Relaxed crystal structures

KHgBi (P63/mmc), relaxed in r2SCAN:
{"group": "P6_3/mmc", "cell": {"a": 4.986, "c": 10.338}, "sites": [["K", "2a", 0, 0, 0], ["Hg", "2c", "1/3", "2/3", 0.25], ["Bi", "2d", "1/3", "2/3", 0.75]]}

KAuBi (P63/mmc), relaxed in r2SCAN:
{"group": "P6_3/mmc", "cell": {"a": 4.774, "c": 10.372}, "sites": [["K", "2a", 0, 0, 0], ["Au", "2c", "1/3", "2/3", 0.25], ["Bi", "2d", "1/3", "2/3", 0.75]]}

KPt2Bi (P63/mmc), relaxed in r2SCAN:
{"group": "P6_3/mmc", "cell": {"a": 4.745, "c": 11.684}, "sites": [["K", "2c", "1/3", "2/3", 0.25], ["Bi", "2a", 0, 0, 0], ["Pt", "4f", "1/3", "2/3", 0.5295]]}

K2Pt2Bi (Immm), relaxed in r2SCAN:
{"group": "Immm", "cell": {"a": 4.508, "b": 5.677, "c": 10.817}, "sites": [["Bi", "2a", 0, 0, 0], ["Pt", "4h", 0, 0.2303, 0.5], ["K", "4j", 0.5, 0, 0.2911]]}

K4Au7Sn2 (R-3m), relaxed in r2SCAN:
{"group": "R-3m", "cell": {"a": 6.801, "c": 28.903}, "sites": [["Au", "3a", 0, 0, 0], ["Au", "18h", 0.1356, 0.8644, 0.0774], ["Sn", "6c", 0, 0, 0.4506], ["K", "6c", 0, 0, 0.3174], ["K", "6c", 0, 0, 0.1871]]}

K4Au5Sn (C2/m), no spin, relaxed in r2SCAN:
{"group": "C2/m", "cell": {"a": 7.385, "b": 10.512, "c": 7.351, "beta": 98.7}, "sites": [["Sn", "2a", 0, 0, 0], ["Au", "2d", 0, 0.5, 0.5], ["Au", "4i", 0.375, 0, 0.1196], ["Au", "4i", 0.1189, 0, 0.376], ["K", "8j", 0.2675, 0.1996, 0.7457]]}

KAu4Sn (Cmmm), no spin, relaxed in r2SCAN:
{"group": "Cmmm", "cell": {"a": 6.103, "b": 9.986, "c": 4.47}, "sites": [["K", "2a", 0, 0, 0], ["Sn", "2c", 0.5, 0, 0.5], ["Au", "4f", 0.25, 0.25, 0.5], ["Au", "4i", 0, 0.3315, 0]]}

K4Au5Bi (C2/m), relaxed in r2SCAN:
{"group": "C2/m", "cell": {"a": 7.526, "b": 10.226, "c": 7.504, "beta": 98.36}, "sites": [["Bi", "2a", 0, 0, 0], ["Au", "2d", 0, 0.5, 0.5], ["Au", "4i", 0.3877, 0, 0.1287], ["Au", "4i", 0.1288, 0, 0.3891], ["K", "8j", 0.2613, 0.2002, 0.7474]]}

K4Au5Bi (Cm), no spin, relaxed in r2SCAN:
{"group": "Cm", "cell": {"a": 7.523, "b": 10.338, "c": 7.523, "beta": 96.79}, "sites": [["Au", "2a", 0, 0, 0], ["Au", "2a", 0.5036, 0, 0.5079], ["Bi", "2a", 0.3778, 0, 0.1238], ["Au", "2a", 0.1227, 0, 0.391], ["Au", "2a", 0.6399, 0, 0.8668], ["Au", "2a", 0.8823, 0, 0.6254], ["K", "4b", 0.2458, 0.1996, 0.7451], ["K", "4b", 0.7641, 0.1867, 0.2594]]}

K4Au5Sn (C2/m), relaxed in r2SCAN:
{"group": "C2/m", "cell": {"a": 7.385, "b": 10.512, "c": 7.351, "beta": 98.7}, "sites": [["Sn", "2a", 0, 0, 0], ["Au", "2d", 0, 0.5, 0.5], ["Au", "4i", 0.375, 0, 0.1196], ["Au", "4i", 0.1189, 0, 0.376], ["K", "8j", 0.2675, 0.1996, 0.7457]]}

K4Au5Sn (Cm), no spin, relaxed in r2SCAN:
{"group": "Cm", "cell": {"a": 7.364, "b": 10.655, "c": 7.331, "beta": 95.45}, "sites": [["K", "4b", 0, 0.1854, 0], ["K", "4b", 0.0232, 0.2998, 0.5127], ["Au", "2a", 0.147, 0, 0.3745], ["Au", "2a", 0.2628, 0, 0.7569], ["Au", "2a", 0.6449, 0, 0.8657], ["Au", "2a", 0.7589, 0, 0.2584], ["Au", "2a", 0.895, 0, 0.623], ["Sn", "2a", 0.3961, 0, 0.1251]]}

K4Au5Sn (C2/m), no spin, relaxed in r2SCAN:
{"group": "C2/m", "cell": {"a": 7.47, "b": 10.503, "c": 14.87, "beta": 97.95}, "sites": [["Sn", "4i", 0.8551, 0, 0.0699], ["Au", "2b", 0, 0.5, 0], ["Au", "2d", 0, 0.5, 0.5], ["Au", "4i", -0.0001, 0, 0.2475], ["Au", "4i", 0.8917, 0, 0.5657], ["Au", "4i", 0.614, 0, 0.2013], ["Au", "4i", 0.635, 0, 0.6829], ["K", "8j", 0.746, 0.1937, 0.3771], ["K", "8j", 0.7416, 0.1891, 0.8678]]}

K4Au5Sn (Cm), relaxed in r2SCAN:
{"group": "Cm", "cell": {"a": 7.354, "b": 10.657, "c": 7.33, "beta": 94.89}, "sites": [["K", "4b", 0, 0.1853, 0], ["K", "4b", 0.0245, 0.3, 0.513], ["Au", "2a", 0.1469, 0, 0.3753], ["Au", "2a", 0.2635, 0, 0.7567], ["Au", "2a", 0.6445, 0, 0.8675], ["Au", "2a", 0.7595, 0, 0.2589], ["Au", "2a", 0.8947, 0, 0.6238], ["Sn", "2a", 0.3959, 0, 0.126]]}
